Relaxed structures: amorphous Ca68Ti20Cu12

A learned potential made each cell by melting and quenching, and DFT then relaxed it at 0 K.

A cell of the glass, with its volume free (68 Ca, 12 Cu and 20 Ti atoms), relaxed in r2SCAN:
100
Lattice="15.0034 0 0 0 15.0034 0 0 0 15.0034" pbc="T T T"
Cu 12.131 4.448 0.254
Ca 6.711 11.217 0.279
Ca 8.549 3.636 0.426
Ca 8.983 14.491 0.518
Ca 1.016 0.685 0.746
Cu 1.833 3.843 0.703
Ca 12.854 7.032 0.747
Ca 3.305 10.132 0.793
Ca 11.952 1.778 1.04
Ca 4.682 14.47 1.313
Ca 8.738 7.619 1.447
Ca 14.526 9.847 1.884
Ca 2.134 6.508 1.951
Ca 12.431 13.066 2.062
Ca 14.48 3.88 2.433
Ca 1.62 12.691 2.579
Ca 3.085 2.498 3.155
Ca 7.149 1.318 3.264
Ca 10.719 4.868 3.311
Ca 5.958 9.1 3.293
Ca 6.011 5.117 3.369
Ca 8.705 12.148 3.38
Ca 11.136 9.244 3.96
Cu 2.778 14.857 4.11
Ca 14.65 0.198 4.216
Ca 5.008 12.693 4.363
Ca 2.304 9.507 4.534
Ca 10.758 0.57 4.577
Ca 14.097 7.102 4.699
Ca 14.082 11.437 5.253
Ca 2.025 5.004 5.561
Ca 13.208 3.269 5.724
Ca 8.424 7.271 5.871
Ca 8.267 3.442 6.167
Ca 4.675 1.057 6.268
Ca 4.66 7.36 6.257
Ca 2.114 13.093 6.4
Ca 10.747 12.13 6.639
Ca 7.037 10.651 6.654
Ca 7.815 14.37 6.679
Ca 1.36 1.745 6.891
Cu 14.688 5.231 7.241
Ca 11.635 5.967 7.346
Cu 5.1 13.032 7.335
Ca 1.176 7.797 7.9
Ca 12.924 9.289 8.021
Ca 5.032 4.386 8.098
Ca 10.89 2.124 8.35
Ca 3.726 10.411 8.292
Ca 13.731 14.42 8.327
Ti 14.155 3.291 8.946
Ti 1.635 4.29 8.923
Cu 3.404 2.268 9.046
Cu 3.279 6.401 9.314
Ca 6.643 1.514 9.544
Ca 9.401 9.543 9.46
Ca 8.928 5.419 9.649
Ti 13.926 6.129 9.593
Ca 5.956 7.721 9.551
Ca 3.393 14.296 9.575
Ca 10.07 13.98 9.835
Ca 6.497 12.425 9.899
Ti 1.023 1.73 10.152
Ca 0.879 11.589 10.312
Ti 12.137 4.442 10.434
Cu 2.125 8.63 10.529
Ti 11.803 7.358 10.656
Ti 13.24 1.627 10.881
Ti 14.424 8.396 10.868
Ti 3.069 4.231 11.07
Ti 1.115 6.158 11.157
Ca 12.371 11.215 11.229
Cu 14.222 14.179 11.332
Ti 3.573 1.705 11.555
Ti 14.94 3.758 11.576
Ti 3.542 6.92 11.789
Ca 9.633 2.215 12.026
Ca 6.14 4.587 12.022
Ca 4.432 9.947 12.042
Cu 10.496 9.081 12.209
Ti 1.255 0.291 12.323
Ti 13.623 6.209 12.346
Ca 8.903 11.92 12.557
Ca 7.739 8.375 12.682
Ti 12.474 3.563 12.874
Cu 12.802 8.627 12.906
Ca 6.394 0.186 12.968
Ca 3.495 13.016 13.148
Ca 11.946 14.449 13.145
Ca 10.385 6.068 13.258
Ti 14.265 1.811 13.412
Ti 1.778 2.729 13.412
Ti 2.34 5.312 13.5
Ca 0.973 8.386 13.572
Cu 3.404 0.667 13.881
Ca 14.846 12.377 13.943
Ti 14.67 4.436 14.259
Ca 5.196 7.002 14.829
Ca 4.705 3.082 14.942
Ca 11.069 10.318 14.902

A cell of the glass, with its volume free (68 Ca, 12 Cu and 20 Ti atoms), relaxed in r2SCAN:
100
Lattice="15.013 0 0 0 15.013 0 0 0 15.013" pbc="T T T"
Ca 10.489 11.961 0.157
Ca 12.493 14.824 0.156
Cu 12.453 9.795 0.281
Ca 9.217 4.637 0.357
Ca 5.254 4.234 0.53
Ca 6.001 11.517 0.491
Cu 0.571 6.417 0.613
Ca 9.813 8.387 0.617
Ti 14.735 8.899 0.904
Ti 1.412 11.104 0.909
Ca 5.644 0.317 1.013
Ti 0.379 13.834 0.97
Ti 13.758 11.79 1.363
Ti 2.421 8.434 1.474
Ti 15.011 1.578 1.59
Ti 2.847 1.866 1.579
Ti 2.964 13.587 1.657
Cu 4.352 6.643 2.113
Ti 2.173 5.178 2.179
Ti 14.587 4.302 2.311
Ca 11.722 2.529 2.351
Ti 3.286 11.053 2.695
Cu 4.777 2.812 2.817
Ca 9.571 14.246 2.857
Ti 13.708 14.47 2.925
Ca 11.556 6.223 3.013
Cu 11.807 12.532 2.961
Ti 0.071 7.118 3.083
Ca 7.705 2.328 3.177
Ti 0.76 12.422 3.234
Ti 1.415 0.159 3.294
Ca 7.441 5.953 3.317
Ti 0.968 9.671 3.286
Ca 8.898 10.596 3.34
Ca 5.553 8.881 3.51
Ca 12.634 9.717 3.457
Ti 1.744 2.884 3.647
Ca 5.89 12.675 3.913
Ti 2.555 7.358 4.034
Ti 14.346 2.129 4.141
Ca 4.341 0.716 4.547
Cu 13.169 4.445 4.491
Cu 2.959 12.952 4.461
Ti 0.729 5.076 4.565
Ca 4.234 4.809 4.662
Cu 13.478 12.643 4.749
Cu 0.61 8.08 5.425
Ca 10.366 3.847 5.672
Ca 11.927 0.219 5.768
Ca 9.345 7.811 5.78
Ca 3.076 10.117 6.021
Ca 10.882 11.702 6.182
Ca 0.648 14.278 6.238
Ca 8.048 14.632 6.239
Ca 13.066 6.969 6.288
Ca 14.663 10.632 6.474
Ca 6.679 3.067 6.581
Ca 2.169 2.53 6.862
Ca 5.607 7.134 6.945
Ca 6.979 10.573 7.037
Ca 13.721 3.451 7.231
Cu 13.291 13.084 7.229
Ca 4.219 13.384 7.259
Ca 1.715 6.278 7.44
Ca 8.546 5.341 8.767
Ca 9.976 1.769 9.171
Ca 10.111 8.919 9.19
Ca 13.625 0.337 9.301
Ca 4.567 4.228 9.308
Ca 8.787 12.776 9.376
Ca 6.192 0.707 9.468
Ca 14.341 8.495 9.539
Ca 3.038 8.718 9.726
Ca 12.507 11.781 9.664
Ca 1.203 12.105 9.762
Ca 2.51 0.551 9.878
Ca 12.166 5.554 10.049
Ca 5.16 11.737 10.439
Ca 0.713 4.025 10.524
Ca 6.497 8.004 10.495
Ca 7.42 3.337 11.995
Ca 10.938 14.103 12.01
Ca 9.365 6.528 12.333
Ca 3.96 5.816 12.36
Ca 11.968 9.107 12.511
Ca 8.369 10.469 12.477
Ca 6.998 14.066 12.648
Ca 0.048 0.392 12.736
Ca 11.897 2.871 12.66
Ca 3.976 1.847 12.943
Ca 0.687 7.518 12.923
Ca 14.49 11.492 13.266
Ca 3.103 13.256 13.304
Ca 3.44 9.611 13.498
Ca 1.126 3.809 14.314
Ca 12.836 6.05 14.634
Ca 9.061 1.096 14.652
Cu 2.039 0.421 14.872
Cu 3.024 6.463 14.936
Ca 6.189 7.644 14.858

A cell of the glass, with its volume free (68 Ca, 12 Cu and 20 Ti atoms), relaxed in r2SCAN:
100
Lattice="15.0796 0 0 0 15.0796 0 0 0 15.0796" pbc="T T T"
Cu 1.66 5.615 0.052
Ti 8.143 2.813 0.349
Ca 0.543 2.876 0.39
Cu 9.817 0.688 0.708
Cu 3.935 12.479 0.821
Ca 9.582 12.788 0.857
Ca 12.81 0.043 1
Ca 6.516 10.483 1.038
Ti 3.469 2.095 1.313
Ca 7.739 6.872 1.311
Ca 13.217 8.92 1.476
Ca 1.216 11.389 1.483
Ti 6.018 1.418 1.59
Ti 6.056 4.139 1.582
Ti 6.142 13.715 1.839
Ti 3.233 4.743 2.01
Ca 11.167 5.936 2.045
Ti 3.57 14.595 2.11
Ca 0.328 6.242 2.58
Ca 3.338 8.231 2.598
Ti 8.061 0.425 2.66
Cu 10.484 14.682 2.891
Ca 10.066 2.688 3.096
Ca 12.617 12.159 3.16
Ca 9.872 9.414 3.28
Ca 13.501 3.216 3.496
Ti 5.441 5.675 3.503
Ca 0.558 14.909 3.464
Ti 1.74 3.176 3.681
Ti 4.519 3.102 3.783
Ti 5.584 0.168 4.001
Ti 6.991 2.782 4.035
Ca 3.786 12.056 4.039
Cu 3.128 0.995 4.09
Ca 8.525 12.694 4.35
Ca 6.309 9.223 4.561
Ti 3.129 5.342 4.741
Ca 0.152 9.641 4.784
Ca 12.112 0.038 5.179
Ca 8.386 5.832 5.217
Ca 12.017 7.463 5.643
Cu 5.467 6.771 5.756
Ti 2.988 2.889 6.029
Ca 8.688 0.831 6.099
Ti 5.281 4.266 6.13
Ca 0.143 5.576 6.142
Ti 5.497 1.598 6.169
Ca 2.854 14.693 6.483
Ca 3.259 8.383 6.573
Ca 11.413 3.696 6.787
Ca 11.559 11.302 6.757
Ca 14.738 12.917 6.781
Ca 15.075 1.996 6.983
Ca 6 13.138 7.016
Ca 8.606 9.448 7.148
Cu 6.755 0.489 8.379
Ca 7.613 3.346 8.379
Ca 2.589 11.459 8.447
Ca 2.908 5.094 8.502
Ca 6.315 6.923 8.541
Ca 14.633 8.798 8.536
Ca 12.234 0.434 8.842
Ca 4.199 1.784 9.06
Ca 9.019 13.465 9.096
Ca 10.284 6.539 9.212
Ca 6.028 10.543 9.717
Ca 13.733 4.771 9.84
Ca 0.956 14.683 9.982
Ca 12.974 12.123 10.179
Ca 9.971 9.986 10.608
Ca 3.132 8.231 10.729
Ca 10.326 2.804 10.937
Ca 7.069 0.88 11.502
Ca 4.382 13.542 11.458
Ca 5.615 4.661 11.605
Ca 0.989 11.224 11.798
Ca 13.102 8.391 11.938
Ca 13.978 1.655 12.245
Ca 1.666 5.136 12.281
Ca 2.955 1.857 12.529
Ca 7.018 8.174 12.474
Ca 10.897 14.384 12.595
Ca 7.812 12.163 12.674
Cu 8.019 3.306 12.851
Ca 9.681 5.763 13.118
Cu 9.183 1.36 13.482
Ca 4.083 10.61 13.597
Ca 13.159 11.729 14.128
Cu 6.997 5.007 14.237
Ca 13.614 5.629 14.203
Ti 5.693 2.607 14.315
Ca 1.084 8.354 14.324
Cu 5.858 12.918 14.419
Ca 1.375 14.182 14.386
Cu 3.475 3.935 14.49
Ca 10.174 9.273 14.455
Ca 11.362 2.884 14.613
Ca 4.491 6.594 14.654
Ti 7.355 0.072 14.798
Ti 4.569 15.071 14.804

A cell of the glass, with its volume free (68 Ca, 12 Cu and 20 Ti atoms), relaxed in r2SCAN:
100
Lattice="15.0051 0 0 0 15.0051 0 0 0 15.0051" pbc="T T T"
Cu 8.921 0.291 0.143
Ca 14.736 14.865 0.097
Ca 1.379 6.376 0.233
Ca 13.81 10.787 0.321
Cu 9.225 10.896 0.393
Ca 11.094 13.4 0.375
Ca 10.779 8.299 0.629
Ca 4.98 11.724 0.628
Ti 6.562 0.091 0.805
Ti 4.813 2.219 0.848
Ti 7.657 2.58 1.146
Cu 3.354 4.547 1.166
Cu 5.897 4.467 1.211
Ca 14.491 3.487 1.336
Ti 3.378 14.857 1.455
Ca 4.851 7.275 1.567
Cu 1.483 12.994 1.558
Ti 8.072 12.731 1.771
Ca 1.934 10.079 2.126
Ti 2.446 2.406 2.234
Ca 11.302 4.809 2.456
Ca 13.993 7.545 2.598
Ca 7.832 9.368 2.555
Ti 8.497 0.202 2.832
Ca 11.943 1.051 2.79
Cu 9.35 2.748 2.98
Ti 5.799 13.825 2.952
Ti 1.216 0.3 3.149
Cu 1.643 4.685 3.125
Ca 10.866 11.09 3.052
Ti 6.201 1.688 3.161
Ca 7.676 5.41 3.262
Ti 4.442 3.833 3.439
Ca 14.305 12.738 3.621
Ti 3.053 13.206 3.65
Cu 0.141 2.501 3.865
Ti 3.717 0.759 4.023
Ca 5.126 10.681 4.185
Ti 7.59 12.824 4.535
Ca 2.667 6.977 4.554
Ca 10.579 7.486 4.727
Cu 9.913 1.331 4.974
Ti 7.826 2.839 5.03
Ti 2.346 2.912 5.034
Ca 14.442 5.011 5.287
Ti 7.296 0.356 5.375
Cu 5.843 4.623 5.427
Ca 10.581 13.616 5.545
Ca 13.401 9.595 5.597
Ti 5.101 13.808 5.634
Ca 13.44 1.187 5.815
Ti 5.139 2.241 5.772
Ca 10.847 3.831 6.124
Ca 1.936 10.811 6.066
Ca 6.311 7.422 6.215
Ca 1.694 14.682 6.323
Ca 8.949 10.351 6.414
Ti 7.274 13.386 7.2
Ca 3.634 4.903 7.4
Cu 3.407 1.791 7.452
Cu 6.011 0.686 7.652
Ca 5.284 10.98 7.671
Ca 9.34 1.027 7.82
Ca 13.776 12.698 7.798
Ca 7.064 3.622 8.069
Ca 0.611 7.617 8.051
Ca 9.461 6.644 8.193
Ca 0.788 2.893 8.35
Ca 3.979 14.078 8.818
Ca 12.105 9.374 9.141
Ca 12.592 0.991 9.299
Ca 10.092 12.642 9.358
Ca 12.936 5.311 9.464
Ca 4.019 8.086 9.542
Ca 1.518 11.03 9.883
Ca 7.9 9.673 9.998
Ca 4.232 2.546 10.305
Ca 7.097 14.773 10.276
Ca 1.162 0.023 10.789
Ca 9.919 3.61 10.864
Ca 6.765 6.056 10.872
Ca 1.491 5.479 11.31
Ca 5.004 11.549 11.441
Ca 13.424 12.787 11.748
Ca 10.311 7.241 11.789
Ca 14.435 8.733 12.136
Ca 10.437 0.096 12.198
Ca 13.721 2.518 12.347
Ca 10.679 10.691 12.745
Ca 7.125 2.207 13.096
Ca 3.315 8.727 13.184
Ca 4.358 14.82 13.179
Ca 7.849 12.895 13.505
Ca 4.706 5.071 13.633
Ca 1.768 12.156 13.624
Ca 12.865 5.743 13.82
Ca 7.231 9.053 13.768
Ca 2.133 2.534 13.9
Ca 8.337 5.53 14.641
Ca 10.698 2.58 14.764

A cell of the glass, with its volume free (68 Ca, 12 Cu and 20 Ti atoms), relaxed in r2SCAN:
100
Lattice="15.0574 0 0 0 15.0574 0 0 0 15.0574" pbc="T T T"
Ca 13.279 6.808 0.119
Ca 1.948 1.335 0.179
Ca 12.997 10.708 0.159
Cu 4.44 13.912 0.197
Ti 6.292 8.486 0.725
Ti 4.589 4.176 0.939
Ti 4.158 10.059 1.076
Cu 8.678 13.57 1.108
Ti 5.196 1.373 1.238
Ca 1.378 5.06 1.169
Ti 3.836 7.333 1.234
Ca 11.742 14.724 1.537
Ca 8.603 1.486 1.776
Ca 0.366 13.285 1.841
Cu 8.139 4.428 1.867
Ca 1.115 9.448 1.927
Ti 6.26 6.137 1.967
Ti 6.212 13.722 2.03
Ca 9.43 10.897 2.146
Ti 3.691 12.289 2.288
Ti 3.584 14.741 2.439
Ca 9.553 6.86 2.605
Ti 6.033 10.877 2.735
Ti 3.49 2.56 2.869
Ca 12.573 3.906 3.008
Ti 6.039 3.387 3.056
Ti 3.993 5.343 3.242
Cu 7.459 8.781 3.334
Ti 4.993 8.047 3.545
Cu 2.49 7.592 3.621
Ca 12.853 8.2 3.552
Ti 5.607 0.664 3.894
Ca 0.421 1.549 3.896
Ti 3.685 10.337 4.033
Ca 8.698 14.015 4.233
Ca 12.63 11.966 4.259
Cu 7.762 11.372 4.543
Ti 5.341 12.771 4.457
Ca 9.063 3.458 4.663
Cu 3.208 0.854 4.832
Ca 0.785 5.453 4.877
Ca 2.047 13.25 4.951
Ti 5.94 9.86 5.299
Ca 7.044 6.379 5.363
Ca 11.867 0.797 5.517
Ca 0.637 9.519 5.647
Ca 9.427 9.37 5.724
Ca 4.302 3.431 5.909
Ca 11.812 5.719 6.157
Cu 4.688 14.547 6.229
Ca 3.566 7.489 6.573
Ca 7.065 1.215 6.936
Ca 7.089 12.365 7.269
Ca 14.07 2.962 7.546
Ca 3.596 11.435 7.461
Ca 10.665 12.781 7.498
Ca 14.44 13.019 7.491
Ca 2.168 0.82 7.627
Ca 12.554 9.498 7.752
Ca 6.452 8.859 8.515
Cu 4.829 2.387 8.605
Ca 9.954 2.899 8.605
Ca 14.709 6.57 8.611
Ca 9.776 6.937 8.845
Ca 6.314 5.033 8.877
Ca 2.521 4.249 9.036
Ca 4.938 14.486 9.254
Ca 0.984 9.838 9.659
Ca 12.532 0.224 9.883
Cu 3.41 1.704 10.361
Ca 9.388 10.398 10.398
Ca 8.632 14.119 10.368
Ca 1.468 13.463 10.538
Ca 6.689 2.181 10.875
Ca 3.593 7.343 10.921
Ca 12.452 4.2 10.98
Ca 12.928 11.688 10.962
Ca 4.809 11.206 11.197
Ca 0.622 1.897 11.285
Ca 12.47 8.001 11.529
Ca 8.946 5.284 11.896
Ca 6.954 8.121 12.209
Ca 0.529 5.531 12.347
Ca 3.997 0.113 12.703
Ca 3.753 3.839 12.672
Ca 10.409 1.463 12.839
Ca 0.967 8.916 13.378
Ca 13.99 14.226 13.441
Ca 10.197 12.613 13.668
Cu 2.883 6.501 13.897
Ti 4.247 8.716 13.896
Ca 7.203 14.833 13.945
Ca 2.431 12.109 14.087
Ca 7.09 3.515 14.33
Ti 5.424 6.347 14.313
Ca 9.817 8.473 14.277
Ca 6.523 11.469 14.491
Ca 13.655 2.773 14.562
Cu 7.956 6.287 14.919
Ca 10.449 4.555 15.052

A cell of the glass, with its volume free (68 Ca, 12 Cu and 20 Ti atoms), relaxed in r2SCAN:
100
Lattice="15.0456 0 0 0 15.0456 0 0 0 15.0456" pbc="T T T"
Ti 5.35 8.966 0.127
Ca 2.219 0.303 0.289
Cu 3.037 7.903 0.316
Ca 2.257 4.313 0.529
Ca 7.347 3.473 0.604
Ti 7.491 11.196 0.913
Ca 13.707 13.888 0.882
Ca 6.326 14.777 0.945
Ca 14.742 9.903 1.123
Ca 13.658 5.38 1.317
Ti 4.2 12.445 1.432
Ca 11.115 2.113 1.751
Ti 7.634 8.569 1.762
Ca 10.053 6.121 1.916
Ca 5.11 6.464 2.067
Ca 10.891 9.847 2.19
Ti 2.94 9.829 2.313
Ti 1.661 12.255 2.3
Ti 5.613 10.213 2.516
Ca 0.14 2.084 2.604
Ca 9.799 13.357 2.594
Ca 1.627 7.065 2.845
Ca 4.318 2.431 3.115
Ti 6.438 12.663 3.274
Cu 0.32 14.387 3.334
Ti 2.986 14.399 3.363
Ti 7.986 10.45 3.633
Ti 3.819 11.968 4.107
Ca 8.207 1.192 4.154
Ca 13.345 7.916 4.232
Ca 13.512 11.956 4.203
Cu 5.363 14.806 4.17
Ca 7.501 4.777 4.282
Ti 1.341 10.284 4.403
Ti 6.425 8.278 4.499
Ca 12.849 0.421 4.692
Ca 11.388 4.06 4.913
Ti 3.728 9.015 4.855
Ca 0.1 4.611 5.071
Ca 9.76 7.791 5.073
Ti 1.496 12.968 5.119
Ti 5.805 10.675 5.538
Ca 3.993 5.499 5.796
Ca 1.591 1.105 5.891
Ca 9.971 11.469 6.01
Ti 3.851 13.805 6.062
Ca 7.038 13.509 6.344
Cu 7.72 9.238 6.524
Ca 5.461 1.78 6.598
Ti 3.268 10.924 6.695
Cu 0.63 11.19 6.745
Ca 1.261 8.059 6.832
Ti 5.006 8.562 7.07
Ca 13.17 10.096 7.328
Ca 10.445 14.937 7.35
Ca 7.366 6.365 7.476
Ca 12.822 6.19 7.731
Cu 2.038 13.181 7.778
Ca 9.109 3.255 7.893
Ca 13.388 2.382 8.008
Ca 14.255 13.572 8.058
Ca 1.441 4.25 8.458
Ca 10.051 8.75 8.474
Ca 7.241 10.804 8.932
Cu 4.388 9.804 9.095
Ca 4.499 12.756 9.29
Ca 2.869 0.736 9.36
Ca 5.096 4.017 9.572
Ca 1.494 10.591 9.587
Ca 7.443 0.253 9.839
Ca 3.085 7.207 9.863
Cu 1.532 13.329 10.173
Ca 11.041 12.572 10.26
Ca 10.328 5.911 10.555
Ca 6.699 7.603 10.604
Ca 13.291 8.661 10.681
Ca 11.229 1.739 10.859
Ca 13.834 4.876 11.353
Ca 14.783 0.103 11.478
Ca 7.876 3.639 11.781
Ca 9.492 9.549 11.968
Ca 2.042 3.333 12.05
Ca 4.485 9.822 12.154
Ca 7.174 12.609 12.633
Ca 14.73 11.559 12.696
Ca 5.161 1.453 12.84
Ca 3.202 13.163 12.788
Ca 4.642 5.932 13.327
Ca 1.04 7.498 13.376
Cu 7.139 9.802 13.687
Ca 9.447 0.477 13.811
Ca 10.85 4.254 13.802
Ca 8.059 6.942 13.992
Ca 11.984 7.984 14.126
Ca 13.924 2.313 14.159
Ca 10.945 11.898 14.2
Cu 5.302 11.416 14.49
Cu 9.244 9.452 14.942
Cu 1.231 12.559 14.887
Ti 2.774 10.499 14.963
